Relaxed structures from a DFT study of an interstitial O2 molecule in amorphous In-Ga oxide (In:Ga = 1:1)

They can include metastable forms and reference structures, such as a clean host or a free molecule. Learned potentials proposed many of the starting structures, and made any amorphous part.

A periodic cell (Ga36In36O110, net moment 2 μB), relaxed in r2SCAN:
182
Lattice="13.2056 0 0 0 13.2056 0 0 0 13.2056" pbc="T T T"
O 12.224 3.272 0.054
Ga 1.913 6.488 0.152
In 1.052 3.268 0.635
In 10.423 4.536 0.573
O 6.384 8.488 0.6
Ga 12.53 8.901 0.633
O 7.17 3.232 0.661
O 4.497 3.233 0.892
O 9.205 6.405 0.889
Ga 5.963 4.565 1.02
In 6.536 12.774 1.009
O 9.647 2.437 1.122
O 2.911 7.659 1.13
Ga 2.417 9.418 1.083
O 12.428 5.752 1.159
O 1.806 5.104 1.393
O 11.858 11.068 1.406
O 1.724 11.879 1.445
O 4.527 0.128 1.536
In 11.403 1.495 1.693
O 0.688 9.454 1.748
Ga 7.443 9.54 1.699
O 9.266 9.312 1.78
O 2.172 1.858 1.884
O 5.079 5.936 1.891
O 7.727 11.336 1.859
Ga 4.015 1.87 2.049
In 4.849 8.027 2.028
Ga 9.948 7.639 2.057
O 11.72 8.165 2.128
O 3.787 9.932 2.197
O 12.758 5.852 2.321
In 9.8 11.282 2.388
Ga 0.2 11.537 2.448
In 8.045 2.548 2.487
O 12.977 2.78 2.476
O 10.176 0.093 2.698
O 6.939 0.829 2.725
O 10.395 4.636 2.672
In 3.622 11.888 2.727
O 12.914 0.093 2.943
O 6.896 4.48 2.908
Ga 0.918 1.476 3.186
O 6.511 8.911 3.15
In 2.338 5.824 3.355
Ga 12.984 8.69 3.459
Ga 5.426 5.529 3.68
O 9.38 7.158 3.713
O 3.995 7.165 3.827
O 4.466 1.825 3.867
In 12.025 4.121 3.868
In 8.678 5.18 3.893
O 0.976 7.403 3.94
O 0.196 10.517 4.043
O 3.89 4.526 4.076
Ga 5.914 0.654 4.234
O 2.237 12.383 4.214
O 8.675 3.085 4.396
O 5.02 12.206 4.397
In 11.207 0.055 4.524
O 10.394 11.118 4.527
O 0.835 4.716 4.615
O 11.508 2.245 4.701
O 6.628 6.541 4.736
Ga 7.087 8.352 4.771
O 1.526 1.809 4.863
O 11.789 8.636 4.967
O 11.547 5.687 5.222
Ga 4.251 3.184 5.317
O 7.561 11.671 5.328
Ga 10.156 7.616 5.354
Ga 2.67 0.489 5.485
O 8.665 8.907 5.526
Ga 1.531 11.087 5.494
Ga 9.86 2.388 5.561
In 3.949 8.101 5.64
In 0.183 6.591 5.732
Ga 11.983 10.473 5.665
Ga 5.809 11.103 5.685
O 9.584 0.583 5.806
O 6.648 1.143 5.845
O 5.758 9.239 5.799
O 12.527 12.393 5.824
O 5.897 3.815 5.881
O 8.902 5.613 5.907
Ga 9.09 10.666 5.894
O 2.857 9.85 5.976
In 1.017 3.386 6.226
O 3.806 1.59 6.393
O 2.296 6.898 6.399
Ga 7.982 0.031 6.516
In 6.926 5.654 6.686
O 3.051 3.941 6.801
O 0.342 10.3 6.754
O 2.117 12.482 6.8
O 4.892 6.591 7.021
In 10.613 5.154 7.102
O 10.522 7.344 7.115
O 10.672 10.364 7.094
Ga 6.699 2.676 7.16
O 10.193 3.089 7.197
Ga 3.303 5.704 7.431
O 5.447 11.649 7.43
O 0.336 1.939 7.529
O 13.038 4.752 7.539
O 0.07 7.669 7.551
O 8.573 11.702 7.576
In 1.729 8.963 7.651
In 13.049 13.147 7.68
O 7.423 7.22 8.049
O 7.835 1.282 8.076
Ga 3.535 2.291 8.147
O 7.444 4.188 8.08
In 3.534 11.987 8.289
In 11.496 8.628 8.419
O 11.025 0.049 8.456
O 5.307 2.687 8.466
O 3.577 8.693 8.622
Ga 10.261 11.585 8.602
In 5.534 7.927 8.695
In 9.785 1.788 8.836
In 6.99 11.24 8.931
O 10.167 5.692 9.044
In 0.519 6.201 9.047
O 2.583 5.758 9.1
O 3.598 0.659 9.194
In 13.082 3.196 9.171
Ga 8.843 7.011 9.169
O 0.921 12.45 9.327
O 2.257 2.907 9.357
O 9.714 8.555 9.559
O 11.587 10.549 9.629
O 1.211 9.585 9.689
O 11.032 3.249 9.841
O 6.364 9.512 9.785
In 6.09 1.401 9.873
O 5.441 6.274 9.928
In 6.625 4.618 9.991
O 12.465 7.51 9.995
Ga 0.119 10.994 10.123
O 3.815 11.156 10.143
O 8.949 11.42 10.095
O 6.378 12.653 10.273
In 1.846 1.032 10.468
O 13.097 1.59 10.515
O 0.545 4.705 10.511
O 7.363 2.827 10.626
Ga 2.457 4.429 10.6
In 3.052 9.283 10.638
Ga 10.132 4.852 10.662
O 8.314 5.936 10.736
O 9.685 1.046 10.924
O 4.417 4.151 11.039
In 9.869 9.719 11.249
In 4.572 12.516 11.53
Ga 8.944 12.66 11.503
Ga 4.612 6.25 11.579
O 4.509 8.183 11.643
In 11.471 2.096 11.676
Ga 12.141 7.191 11.716
O 5.024 1.353 11.755
O 2.775 5.962 11.851
In 6.14 9.52 11.905
O 9.702 3.666 12.022
O 11.06 5.788 11.996
O 8.152 8.866 12.017
O 0.004 11.392 11.993
O 2.574 13.091 12.031
O 2.249 2.921 12.117
Ga 4.123 2.836 12.308
In 8.243 2.275 12.419
O 11.399 8.803 12.413
O 10.05 11.488 12.472
O 6.115 5.67 12.629
In 7.843 6.902 12.605
O 2.448 10.099 12.579
O 7.839 0.251 12.746
Ga 1.666 11.758 12.802
O 0.366 7.465 12.92
O 5.637 11.323 12.851
Ga 11.728 11.97 12.969
O 11.889 0.547 13.12

A periodic cell (Ga36In36O110, net moment 2 μB), relaxed in HSE06:
182
Lattice="13.2056 0 0 0 13.2056 0 0 0 13.2056" pbc="T T T"
O 12.239 3.271 0.063
Ga 1.931 6.496 0.164
In 10.429 4.527 0.57
O 6.375 8.518 0.602
Ga 12.546 8.861 0.627
In 1.061 3.293 0.653
O 7.235 3.311 0.665
O 4.55 3.215 0.886
O 9.221 6.418 0.888
Ga 5.972 4.584 1.017
In 6.542 12.777 0.982
O 9.655 2.427 1.121
O 2.944 7.69 1.084
Ga 2.424 9.44 1.066
O 12.445 5.759 1.197
O 1.805 5.131 1.424
O 11.858 11.078 1.41
O 1.722 11.863 1.428
O 4.54 0.128 1.546
In 11.411 1.486 1.673
O 0.694 9.432 1.739
Ga 7.438 9.551 1.707
O 9.255 9.31 1.829
O 7.742 11.345 1.821
O 2.185 1.888 1.898
O 5.118 5.948 1.917
Ga 4.03 1.873 2.049
In 4.843 8.032 2.035
Ga 9.95 7.639 2.075
O 11.723 8.164 2.127
O 3.796 9.95 2.173
O 12.749 5.863 2.34
In 9.805 11.281 2.392
Ga 0.204 11.532 2.442
In 8.051 2.56 2.479
O 12.969 2.762 2.476
O 10.206 0.082 2.681
O 6.944 0.846 2.695
O 10.425 4.632 2.662
In 3.634 11.889 2.724
O 12.933 0.087 2.938
O 6.929 4.492 2.945
O 6.506 8.907 3.143
Ga 0.923 1.474 3.182
In 2.33 5.813 3.401
Ga 12.99 8.686 3.469
Ga 5.45 5.521 3.692
O 9.42 7.13 3.738
O 3.949 7.186 3.814
O 4.503 1.848 3.856
In 12.024 4.073 3.885
In 8.72 5.157 3.907
O 0.925 7.364 3.983
O 0.215 10.512 4.031
O 3.909 4.545 4.112
Ga 5.935 0.663 4.221
O 2.264 12.359 4.216
O 8.74 3.062 4.359
O 5.046 12.214 4.372
In 11.209 0.055 4.508
O 10.384 11.137 4.518
O 0.848 4.67 4.612
O 11.525 2.213 4.721
O 6.573 6.57 4.777
Ga 7.05 8.362 4.777
O 1.513 1.781 4.867
O 11.756 8.692 4.939
Ga 4.271 3.174 5.323
O 11.564 5.578 5.273
Ga 10.148 7.737 5.336
O 7.565 11.689 5.328
Ga 2.654 0.469 5.495
O 8.638 8.944 5.496
Ga 1.545 11.057 5.483
Ga 9.876 2.369 5.568
In 3.938 8.073 5.645
Ga 11.98 10.491 5.67
Ga 5.819 11.113 5.664
O 9.591 0.571 5.8
O 6.658 1.146 5.839
In 0.183 6.505 5.771
O 5.725 9.256 5.773
O 12.504 12.395 5.823
O 5.903 3.804 5.909
O 8.815 5.536 5.918
Ga 9.086 10.697 5.883
O 2.834 9.798 5.977
In 1.051 3.364 6.236
O 3.786 1.586 6.378
O 2.29 6.86 6.403
Ga 7.988 0.047 6.521
In 6.881 5.658 6.714
O 0.338 10.296 6.735
O 3.069 3.925 6.82
O 2.137 12.44 6.791
O 4.872 6.601 7.048
In 10.51 5.165 7.081
O 10.508 7.342 7.062
O 10.651 10.362 7.083
Ga 6.699 2.678 7.191
O 10.185 3.09 7.197
Ga 3.295 5.689 7.447
O 5.465 11.634 7.411
O 0.343 1.934 7.543
O 13.154 4.75 7.542
O 0.059 7.659 7.542
In 1.705 8.96 7.648
O 8.56 11.709 7.58
In 13.009 13.161 7.663
O 7.867 1.311 8.071
O 7.375 4.21 8.132
O 7.397 7.229 8.07
Ga 3.53 2.272 8.15
In 3.58 11.979 8.25
O 11.005 0.038 8.45
In 11.469 8.583 8.416
O 5.306 2.607 8.472
O 3.553 8.692 8.623
Ga 10.247 11.572 8.599
In 5.508 7.935 8.721
In 9.816 1.789 8.834
In 6.991 11.242 8.929
O 10.119 5.692 9.031
In 0.554 6.205 9.046
O 3.52 0.629 9.146
O 2.603 5.76 9.122
In 13.113 3.215 9.173
Ga 8.792 7.004 9.213
O 0.826 12.45 9.312
O 2.274 2.897 9.384
O 9.708 8.53 9.571
O 11.559 10.517 9.612
O 1.193 9.583 9.682
O 11.055 3.261 9.83
O 6.345 9.532 9.784
In 6.127 1.423 9.917
In 6.61 4.632 10.046
O 5.456 6.298 9.959
O 12.458 7.476 9.976
Ga 0.085 10.976 10.11
O 3.773 11.171 10.115
O 8.94 11.43 10.099
O 6.31 12.662 10.208
In 1.809 0.97 10.398
O 13.11 1.625 10.521
O 0.558 4.718 10.506
Ga 2.465 4.423 10.623
In 3.037 9.307 10.623
O 7.355 2.849 10.682
Ga 10.156 4.852 10.654
O 8.312 5.936 10.772
O 9.71 1.059 10.917
O 4.443 4.155 11.042
In 9.865 9.71 11.247
In 4.546 12.519 11.493
Ga 8.983 12.674 11.503
Ga 4.608 6.29 11.592
O 4.501 8.22 11.618
O 4.989 1.347 11.734
In 11.493 2.114 11.675
Ga 12.15 7.185 11.703
O 2.795 5.959 11.871
In 6.136 9.53 11.905
O 9.736 3.659 12.017
O 11.071 5.784 11.993
O 8.144 8.863 12.009
O 13.201 11.399 11.978
O 2.549 13.095 11.995
O 2.263 2.992 12.159
Ga 4.124 2.844 12.304
In 8.274 2.288 12.443
O 11.415 8.8 12.4
O 10.065 11.48 12.451
O 6.107 5.714 12.648
In 7.847 6.914 12.626
O 2.437 10.113 12.561
O 7.833 0.267 12.709
O 5.641 11.353 12.805
Ga 1.656 11.765 12.785
O 0.371 7.447 12.912
Ga 11.733 11.963 12.971
O 11.867 0.543 13.104

A periodic cell (Ga36In36O110, charge -1, net moment 1 μB), relaxed in r2SCAN:
182
Lattice="13.2056 0 0 0 13.2056 0 0 0 13.2056" pbc="T T T"
Ga 1.893 6.494 0.115
In 10.476 4.568 0.537
In 1.02 3.304 0.599
O 6.372 8.531 0.583
Ga 12.569 8.785 0.586
O 7.313 3.368 0.661
O 4.569 3.223 0.843
O 9.213 6.436 0.848
O 9.666 2.253 0.951
Ga 5.995 4.585 1.027
In 6.538 12.812 0.981
O 2.881 7.675 1.103
Ga 2.403 9.438 1.054
O 12.196 5.796 1.162
O 1.814 5.109 1.336
O 11.815 11.151 1.432
O 1.709 11.903 1.423
O 4.524 0.153 1.503
In 11.437 1.455 1.627
O 0.666 9.48 1.692
Ga 7.428 9.575 1.692
O 5.056 5.966 1.837
O 9.243 9.337 1.811
O 7.726 11.374 1.837
O 2.179 1.908 1.851
Ga 4.023 1.902 2.016
Ga 9.947 7.662 2.017
In 4.829 8.047 1.991
O 11.703 8.23 2.113
O 3.764 9.949 2.181
In 8.214 2.576 2.44
O 12.952 2.784 2.432
O 12.685 5.765 2.378
In 9.798 11.316 2.397
Ga 0.18 11.563 2.424
O 10.111 4.341 2.631
O 10.172 0.138 2.721
O 6.953 0.916 2.654
In 3.622 11.914 2.696
O 12.925 0.123 2.936
O 6.794 4.476 2.916
Ga 0.918 1.523 3.144
O 6.48 8.941 3.132
In 2.246 5.852 3.3
Ga 12.976 8.709 3.424
Ga 5.348 5.56 3.642
In 11.934 4.206 3.734
O 9.413 7.092 3.659
O 4.462 1.853 3.832
O 3.971 7.171 3.791
In 8.555 5.173 3.892
O 3.815 4.549 4.039
O 1.017 7.495 3.958
O 0.192 10.537 4.013
Ga 5.939 0.711 4.171
O 2.25 12.392 4.198
O 5.057 12.238 4.325
In 11.223 0.118 4.523
O 8.526 3.05 4.452
O 10.398 11.145 4.521
O 0.789 4.763 4.599
O 11.482 2.326 4.683
O 6.601 6.556 4.702
Ga 7.062 8.367 4.748
O 1.515 1.834 4.828
O 11.781 8.649 4.938
O 11.494 5.735 5.178
Ga 4.203 3.208 5.275
Ga 10.17 7.588 5.294
O 7.569 11.678 5.293
O 8.67 8.906 5.447
Ga 2.642 0.508 5.465
Ga 9.825 2.425 5.531
Ga 1.521 11.099 5.466
In 3.924 8.12 5.598
Ga 11.973 10.49 5.632
Ga 5.807 11.131 5.631
In 0.152 6.621 5.678
O 9.59 0.609 5.807
O 6.625 1.137 5.824
O 5.74 9.262 5.77
O 12.526 12.413 5.807
O 5.838 3.832 5.871
O 8.856 5.595 5.892
Ga 9.087 10.66 5.861
O 2.855 9.876 5.962
In 0.949 3.406 6.17
O 3.783 1.608 6.357
O 2.275 6.938 6.394
Ga 7.98 0.042 6.483
In 6.883 5.66 6.665
O 0.332 10.306 6.721
O 3.001 3.955 6.767
O 2.092 12.497 6.778
O 4.865 6.606 6.987
Ga 6.665 2.68 7.122
In 10.593 5.161 7.063
O 10.47 7.354 7.077
O 10.664 10.367 7.072
O 10.169 3.104 7.177
Ga 3.275 5.713 7.392
O 5.436 11.658 7.382
O 0.326 1.95 7.496
O 12.991 4.761 7.511
O 0.035 7.678 7.504
O 8.564 11.704 7.545
In 1.712 8.959 7.619
In 13.045 13.155 7.671
O 7.397 7.241 8.008
O 7.82 1.287 8.053
Ga 3.505 2.299 8.113
O 7.396 4.193 8.061
In 3.528 11.988 8.252
O 11.016 0.047 8.432
O 5.283 2.666 8.437
In 11.461 8.63 8.372
O 3.564 8.717 8.598
Ga 10.246 11.587 8.58
In 5.512 7.943 8.665
In 9.779 1.79 8.797
In 6.976 11.243 8.89
O 10.136 5.692 9
In 0.498 6.213 9
O 3.539 0.662 9.144
In 13.072 3.211 9.141
O 2.564 5.777 9.065
Ga 8.818 7.014 9.127
O 2.244 2.929 9.334
O 0.894 12.437 9.315
O 9.684 8.563 9.522
O 11.561 10.545 9.614
O 1.194 9.572 9.662
In 6.106 1.412 9.848
O 11.023 3.247 9.804
O 6.345 9.525 9.76
O 5.423 6.297 9.902
O 12.441 7.524 9.938
In 6.595 4.626 9.979
Ga 0.1 10.976 10.103
O 3.781 11.17 10.115
O 8.928 11.426 10.067
O 6.317 12.651 10.205
In 1.832 1.043 10.441
O 13.085 1.592 10.46
O 0.533 4.728 10.478
O 7.357 2.842 10.616
Ga 2.449 4.45 10.571
Ga 10.12 4.85 10.616
In 3.036 9.293 10.617
O 8.288 5.945 10.692
O 9.684 1.044 10.884
O 4.425 4.165 10.997
In 9.868 9.713 11.221
In 4.551 12.524 11.502
Ga 8.942 12.664 11.476
In 11.458 2.08 11.642
Ga 4.612 6.274 11.565
O 4.499 8.205 11.627
O 4.997 1.363 11.702
Ga 12.14 7.187 11.66
O 2.781 5.971 11.82
O 11.045 5.807 11.917
In 6.135 9.538 11.884
O 9.713 3.69 11.994
O 8.145 8.872 11.991
O 13.203 11.346 11.977
O 2.553 13.108 12.009
O 2.251 2.952 12.089
Ga 4.122 2.858 12.269
In 8.259 2.29 12.403
O 11.39 8.788 12.393
O 10.041 11.486 12.44
O 6.113 5.689 12.602
In 7.851 6.9 12.568
O 2.473 10.133 12.558
O 7.779 0.259 12.654
O 0.413 7.506 12.796
O 5.63 11.345 12.825
Ga 1.647 11.773 12.779
Ga 11.724 11.94 12.95
O 11.955 0.512 13.057
O 12.228 3.236 13.199

A periodic cell (Ga36In36O110, charge -1, net moment 1 μB), relaxed in HSE06:
182
Lattice="13.2056 0 0 0 13.2056 0 0 0 13.2056" pbc="T T T"
O 12.243 3.237 0.003
Ga 1.912 6.499 0.129
In 10.502 4.581 0.538
In 1.028 3.329 0.619
O 6.358 8.566 0.583
Ga 12.576 8.745 0.585
O 7.327 3.392 0.664
O 4.596 3.213 0.843
O 9.23 6.457 0.842
O 9.662 2.252 0.974
Ga 6 4.598 1.033
Ga 2.404 9.459 1.039
In 6.543 12.814 0.956
O 2.91 7.707 1.062
O 12.209 5.798 1.19
O 1.816 5.134 1.369
O 11.815 11.159 1.432
O 1.705 11.884 1.408
O 4.534 0.151 1.514
In 11.436 1.454 1.623
O 0.668 9.454 1.682
Ga 7.422 9.584 1.697
O 9.232 9.336 1.847
O 7.737 11.38 1.803
O 2.186 1.929 1.868
O 5.075 5.979 1.855
Ga 4.032 1.901 2.017
Ga 9.945 7.664 2.036
In 4.823 8.055 1.994
O 11.7 8.231 2.114
O 3.77 9.966 2.159
In 8.198 2.58 2.433
O 12.945 2.773 2.432
O 12.67 5.753 2.393
In 9.801 11.311 2.401
Ga 0.18 11.562 2.419
O 6.956 0.914 2.637
O 10.135 4.366 2.622
O 10.199 0.118 2.708
In 3.632 11.914 2.695
O 12.94 0.119 2.933
O 6.817 4.502 2.926
Ga 0.916 1.525 3.145
O 6.483 8.927 3.124
In 2.245 5.839 3.341
Ga 12.979 8.703 3.428
Ga 5.36 5.569 3.65
In 11.936 4.184 3.741
O 9.432 7.078 3.681
O 4.491 1.869 3.825
O 3.945 7.183 3.787
In 8.581 5.158 3.9
O 0.979 7.46 3.982
O 0.205 10.532 4.001
O 3.835 4.565 4.073
Ga 5.952 0.711 4.164
O 2.273 12.372 4.201
O 5.077 12.237 4.307
O 8.557 3.039 4.42
In 11.222 0.116 4.51
O 10.392 11.15 4.516
O 0.804 4.731 4.608
O 11.475 2.306 4.669
O 6.568 6.569 4.735
O 1.493 1.811 4.838
Ga 7.042 8.367 4.751
O 11.759 8.68 4.919
O 11.51 5.667 5.209
Ga 4.224 3.199 5.282
Ga 10.165 7.663 5.285
O 7.578 11.683 5.295
O 8.652 8.924 5.438
Ga 2.622 0.493 5.474
Ga 9.83 2.413 5.525
Ga 1.535 11.072 5.456
In 3.921 8.095 5.607
Ga 11.971 10.499 5.633
Ga 5.82 11.132 5.613
In 0.152 6.566 5.702
O 5.719 9.27 5.742
O 9.594 0.602 5.795
O 6.633 1.131 5.821
O 12.504 12.415 5.806
O 5.849 3.818 5.896
O 8.803 5.545 5.901
Ga 9.088 10.673 5.856
O 2.838 9.83 5.961
In 0.98 3.395 6.187
O 3.762 1.608 6.345
O 2.273 6.91 6.398
Ga 7.989 0.05 6.485
In 6.86 5.659 6.688
O 0.33 10.3 6.699
O 3.017 3.944 6.786
O 2.111 12.459 6.769
In 10.533 5.167 7.048
O 4.856 6.611 7.011
O 10.469 7.349 7.046
Ga 6.664 2.673 7.15
O 10.652 10.363 7.066
O 10.167 3.104 7.166
Ga 3.273 5.704 7.406
O 5.454 11.639 7.364
O 0.327 1.95 7.51
O 13.058 4.756 7.518
O 0.034 7.672 7.495
O 8.555 11.708 7.548
In 1.697 8.957 7.614
In 13.008 13.17 7.651
O 7.851 1.311 8.047
O 7.378 7.24 8.032
Ga 3.502 2.286 8.118
O 7.338 4.206 8.103
In 3.574 11.987 8.214
O 10.997 0.039 8.423
O 5.283 2.592 8.443
In 11.445 8.599 8.37
O 3.547 8.709 8.599
Ga 10.235 11.577 8.577
In 5.496 7.945 8.691
In 9.806 1.793 8.79
In 6.979 11.249 8.891
O 10.097 5.681 8.989
In 0.525 6.211 8.992
O 3.469 0.637 9.098
In 13.092 3.226 9.149
O 2.576 5.774 9.08
Ga 8.787 7.004 9.161
O 0.805 12.447 9.3
O 2.259 2.918 9.361
O 9.689 8.536 9.538
O 1.186 9.583 9.65
O 11.541 10.523 9.599
O 11.035 3.252 9.798
O 6.33 9.545 9.757
In 6.141 1.435 9.893
O 5.442 6.315 9.933
O 12.447 7.503 9.918
In 6.59 4.64 10.022
Ga 0.072 10.967 10.091
O 3.747 11.186 10.084
O 8.921 11.435 10.07
O 6.257 12.666 10.142
In 1.796 0.984 10.376
O 13.095 1.627 10.476
O 0.542 4.739 10.469
Ga 2.452 4.445 10.594
Ga 10.138 4.846 10.614
In 3.028 9.317 10.599
O 7.355 2.865 10.666
O 8.292 5.942 10.722
O 9.704 1.057 10.879
O 4.447 4.17 11.003
In 9.862 9.704 11.222
In 4.529 12.53 11.464
Ga 8.975 12.678 11.475
In 11.473 2.096 11.647
Ga 4.613 6.304 11.578
Ga 12.151 7.185 11.642
O 4.495 8.235 11.599
O 4.963 1.362 11.682
O 2.799 5.97 11.839
O 11.058 5.808 11.907
In 6.131 9.548 11.883
O 9.747 3.687 12.005
O 8.135 8.868 11.981
O 13.195 11.367 11.961
O 2.531 13.11 11.973
O 2.262 3.022 12.131
Ga 4.121 2.868 12.271
In 8.288 2.304 12.428
O 11.41 8.786 12.378
O 10.055 11.479 12.417
O 2.458 10.144 12.539
O 7.78 0.275 12.626
O 6.112 5.727 12.626
In 7.857 6.909 12.581
O 0.413 7.478 12.794
O 5.634 11.375 12.776
Ga 1.639 11.779 12.764
Ga 11.726 11.939 12.952
O 11.918 0.515 13.055

A periodic cell (Ga36In36O110, charge -2), relaxed in r2SCAN:
182
Lattice="13.2056 0 0 0 13.2056 0 0 0 13.2056" pbc="T T T"
O 12.217 3.255 0.008
Ga 1.816 6.467 0.169
In 10.643 4.77 0.416
O 9.846 6.846 0.359
In 1.001 3.26 0.643
O 6.408 8.396 0.603
Ga 12.559 8.941 0.642
O 6.906 2.992 0.679
O 4.34 3.288 0.867
Ga 5.983 4.582 0.863
Ga 2.499 9.362 1.047
O 9.621 2.347 1.056
O 2.946 7.592 1.086
In 6.624 12.76 1.052
O 7.618 5.641 1.32
O 1.571 5.135 1.43
O 11.921 11.033 1.363
O 1.767 11.951 1.435
O 4.595 0.146 1.549
In 11.357 1.443 1.612
Ga 7.553 9.394 1.705
O 0.787 9.503 1.718
O 8.755 4.855 1.797
O 7.803 11.223 1.761
O 2.141 1.861 1.877
O 5.062 5.789 1.933
Ga 4.002 1.89 2.025
In 4.892 7.912 2.042
O 9.348 9.133 1.952
Ga 10.244 7.332 2.075
O 11.386 5.531 2.178
O 11.83 8.279 2.181
O 3.85 9.893 2.167
In 8.055 2.651 2.442
In 9.86 11.128 2.365
Ga 0.267 11.502 2.424
O 12.876 2.705 2.454
O 10.231 13.181 2.642
In 3.682 11.863 2.689
O 7.078 0.813 2.765
O 12.923 0.034 2.974
O 6.514 8.869 3.137
Ga 0.879 1.46 3.16
In 2.283 5.786 3.343
O 6.738 4.072 3.426
Ga 13.071 8.699 3.47
In 11.95 4.294 3.677
Ga 5.381 5.347 3.709
O 9.424 7.041 3.712
O 4.453 1.817 3.845
O 3.968 7.114 3.81
O 9.569 3.306 3.925
O 0.997 7.382 3.946
In 8.451 5.209 3.964
O 0.237 10.513 4.043
O 3.776 4.488 4.129
Ga 5.939 0.705 4.197
O 2.297 12.311 4.195
O 5.079 12.218 4.363
O 10.416 11.096 4.542
In 11.214 13.177 4.471
O 0.757 4.722 4.559
O 6.604 6.496 4.73
O 1.567 1.765 4.809
Ga 7.083 8.317 4.761
O 11.939 2.529 5
O 11.841 8.654 4.978
O 11.472 5.773 5.205
Ga 10.257 7.633 5.267
O 7.603 11.699 5.309
Ga 2.685 0.442 5.449
Ga 4.147 3.142 5.358
O 8.685 8.898 5.445
Ga 10.123 2.522 5.502
Ga 1.566 11.04 5.478
O 9.627 0.741 5.631
In 3.948 8.049 5.618
In 0.178 6.534 5.712
Ga 11.995 10.463 5.686
Ga 5.848 11.112 5.655
O 6.728 1.223 5.78
O 5.762 9.238 5.771
O 12.497 12.382 5.836
Ga 9.087 10.643 5.884
In 0.615 3.227 6.042
O 5.75 3.811 6.029
O 8.742 5.29 5.986
O 2.839 9.77 5.952
Ga 8.061 0.108 6.446
O 3.819 1.511 6.378
O 2.257 6.875 6.405
O 2.922 3.853 6.805
In 6.818 5.611 6.766
O 0.353 10.296 6.76
O 2.119 12.433 6.768
O 4.82 6.57 7.014
In 10.553 5.174 7.079
O 10.388 7.349 7.063
O 10.659 10.338 7.098
Ga 6.644 2.674 7.239
O 10.17 3.096 7.209
Ga 3.232 5.614 7.397
O 5.452 11.635 7.4
O 12.921 4.715 7.508
O -0.001 7.638 7.512
O 8.594 11.753 7.545
O 0.387 1.854 7.553
In 1.699 8.894 7.631
In 13.049 13.088 7.698
O 7.861 1.29 8.04
O 7.369 7.241 8.04
Ga 3.434 2.272 8.104
O 7.312 4.19 8.225
In 3.538 11.976 8.273
O 11.001 0.042 8.411
In 11.417 8.592 8.386
O 5.226 2.568 8.471
O 3.567 8.751 8.59
Ga 10.247 11.581 8.605
In 5.493 7.948 8.694
In 9.78 1.784 8.826
In 6.985 11.277 8.917
O 10.072 5.706 9.011
In 0.43 6.173 9.028
O 3.473 0.636 9.149
In 13.096 3.162 9.135
O 2.512 5.767 9.068
Ga 8.757 7.024 9.207
O 0.902 12.382 9.328
O 2.208 2.89 9.371
O 9.659 8.566 9.557
O 11.556 10.542 9.618
O 1.195 9.533 9.679
O 11.023 3.237 9.814
O 6.36 9.536 9.779
O 5.309 6.267 9.868
In 6.039 1.452 9.962
O 12.439 7.558 9.959
Ga 0.097 10.932 10.119
O 3.814 11.167 10.138
O 8.929 11.441 10.087
In 6.586 4.683 10.168
O 6.324 12.681 10.24
In 1.81 1.008 10.472
O 13.048 1.53 10.454
O 0.515 4.674 10.466
Ga 2.413 4.424 10.562
Ga 10.152 4.832 10.599
In 3.042 9.307 10.613
O 7.321 2.849 10.721
O 8.282 6.005 10.781
O 9.692 1.063 10.918
O 4.32 4.112 11
In 9.848 9.713 11.267
Ga 4.507 6.296 11.537
Ga 8.947 12.679 11.502
O 4.484 8.212 11.625
In 4.57 12.495 11.558
In 11.47 2.101 11.65
O 11.347 5.654 11.747
Ga 12.113 7.264 11.702
O 4.917 1.345 11.754
O 2.692 5.957 11.853
In 6.151 9.505 11.925
O 9.675 3.761 12.03
O 0.03 11.371 11.975
O 2.564 13.074 12.023
O 2.151 2.889 12.108
O 8.145 8.896 12.063
Ga 4.021 2.832 12.305
O 11.519 8.947 12.329
In 8.271 2.318 12.496
O 6.012 5.65 12.469
O 10.057 11.504 12.46
O 2.48 10.099 12.569
O 7.807 0.259 12.7
In 7.916 6.884 12.743
Ga 1.674 11.743 12.808
O 5.649 11.316 12.868
Ga 11.751 11.943 12.936
O 0.295 7.448 12.968
O 11.947 0.519 13.071
